Relaxed crystal structures

Sr3MgGe5O14 (P321), relaxed in r2SCAN:
{"group": "P321", "cell": {"a": 8.246, "c": 5.162}, "sites": [["Sr", "3e", 0.416, 0, 0], ["Ge", "3f", 0.7582, 0, 0.5], ["Ge", "2d", "1/3", "2/3", 0.4855], ["Mg", "1a", 0, 0, 0], ["O", "2d", "1/3", "2/3", 0.8155], ["O", "6g", 0.096, 0.2275, 0.7475], ["O", "6g", 0.153, 0.6898, 0.3317]]}

Na3Ge5SbO14 (P321), relaxed in r2SCAN:
{"group": "P321", "cell": {"a": 8.302, "c": 4.903}, "sites": [["Na", "3e", 0.4288, 0, 0], ["Ge", "3f", 0.7391, 0, 0.5], ["Ge", "2d", "1/3", "2/3", 0.4781], ["Sb", "1a", 0, 0, 0], ["O", "2d", "1/3", "2/3", 0.8202], ["O", "6g", 0.0963, 0.2202, 0.7578], ["O", "6g", 0.1547, 0.6931, 0.3183]]}

Na3Ge5TaO14 (P321), relaxed in r2SCAN:
{"group": "P321", "cell": {"a": 8.363, "c": 4.901}, "sites": [["Na", "3e", 0.4257, 0, 0], ["Ge", "3f", 0.7331, 0, 0.5], ["Ge", "2d", "1/3", "2/3", 0.475], ["Ta", "1a", 0, 0, 0], ["O", "2d", "1/3", "2/3", 0.8174], ["O", "6g", 0.1025, 0.2188, 0.7567], ["O", "6g", 0.1527, 0.6875, 0.3154]]}

Na3Ge3SbSi2O14 (P321), relaxed in r2SCAN:
{"group": "P321", "cell": {"a": 8.176, "c": 4.878}, "sites": [["Na", "3e", 0.4304, 0, 0], ["Ge", "3f", 0.733, 0, 0.5], ["Si", "2d", "1/3", "2/3", 0.4707], ["Sb", "1a", 0, 0, 0], ["O", "2d", "1/3", "2/3", 0.7906], ["O", "6g", 0.1001, 0.2239, 0.7589], ["O", "6g", 0.1609, 0.6881, 0.3264]]}

Na3Ge3TaSi2O14 (P321), relaxed in r2SCAN:
{"group": "P321", "cell": {"a": 8.241, "c": 4.88}, "sites": [["Na", "3e", 0.4265, 0, 0], ["Ge", "3f", 0.7265, 0, 0.5], ["Si", "2d", "1/3", "2/3", 0.4677], ["Ta", "1a", 0, 0, 0], ["O", "2d", "1/3", "2/3", 0.7876], ["O", "6g", 0.1067, 0.2223, 0.7575], ["O", "6g", 0.1589, 0.6823, 0.3236]]}

Na3Ge3TaSi2O14 (P1), relaxed in r2SCAN:
{"group": "P1", "cell": {"a": 6.565, "b": 8.661, "c": 5.3, "alpha": 90.76, "beta": 92.59, "gamma": 70.76}, "sites": [["Ge", "1a", 0.2905, 0.271, 0.2206], ["Ta", "1a", 0.7032, 0.7083, 0.7401], ["Ge", "1a", 0.6177, 0.1453, 0.7547], ["Ge", "1a", 0.3571, 0.8452, 0.1968], ["Si", "1a", 0.9613, 0.3099, 0.6928], ["Si", "1a", 0.0501, 0.6548, 0.2727], ["Na", "1a", 0.9152, 0.0962, 0.2476], ["Na", "1a", 0.3191, 0.5102, 0.7604], ["Na", "1a", 0.6515, 0.4693, 0.222], ["O", "1a", 0.3101, 0.0506, 0.2145], ["O", "1a", 0.8865, 0.1456, 0.7161], ["O", "1a", 0.457, 0.2641, 0.5173], ["O", "1a", 0.5578, 0.2319, 0.0537], ["O", "1a", 0.0303, 0.314, 0.3995], ["O", "1a", 0.1441, 0.307, 0.9046], ["O", "1a", 0.264, 0.5001, 0.2215], ["O", "1a", 0.6551, 0.9378, 0.75], ["O", "1a", 0.1013, 0.8267, 0.2435], ["O", "1a", 0.5331, 0.7241, 0.4263], ["O", "1a", 0.4343, 0.7357, 0.9188], ["O", "1a", 0.9758, 0.6534, 0.5608], ["O", "1a", 0.8576, 0.6625, 0.0691], ["O", "1a", 0.74, 0.4654, 0.7278]]}

Na3Ge3TaSi2O14 (P1), relaxed in r2SCAN:
{"group": "P1", "cell": {"a": 5.344, "b": 5.026, "c": 11.862, "alpha": 90.7, "beta": 100.04, "gamma": 117.94}, "sites": [["Ge", "1a", 0, 0, 0], ["Ta", "1a", -0.0018, 0.499, 0.5013], ["Ge", "1a", 0.4026, 0.6456, 0.0968], ["Ge", "1a", 0.5941, 0.3488, 0.8951], ["Si", "1a", 0.574, 0.7546, 0.364], ["Si", "1a", 0.4177, 0.2407, 0.6299], ["Na", "1a", 0.7846, 0.3313, 0.1785], ["Na", "1a", 0.1811, 0.646, 0.8053], ["Na", "1a", 0.1944, 0.0502, 0.3069], ["O", "1a", 0.76, 0.7283, 0.092], ["O", "1a", 0.271, 0.3162, 0.9277], ["O", "1a", 0.2429, 0.8242, 0.0139], ["O", "1a", 0.7761, 0.1994, 0.9834], ["O", "1a", 0.2123, 0.2784, 0.1382], ["O", "1a", 0.7911, 0.7263, 0.8667], ["O", "1a", 0.4882, 0.858, 0.239], ["O", "1a", 0.475, 0.1355, 0.7566], ["O", "1a", 0.2712, 0.5194, 0.3992], ["O", "1a", 0.7248, 0.4658, 0.5948], ["O", "1a", 0.7574, 0.0729, 0.445], ["O", "1a", 0.2351, 0.9367, 0.5398], ["O", "1a", 0.7765, 0.5949, 0.3601], ["O", "1a", 0.2289, 0.4184, 0.6291]]}
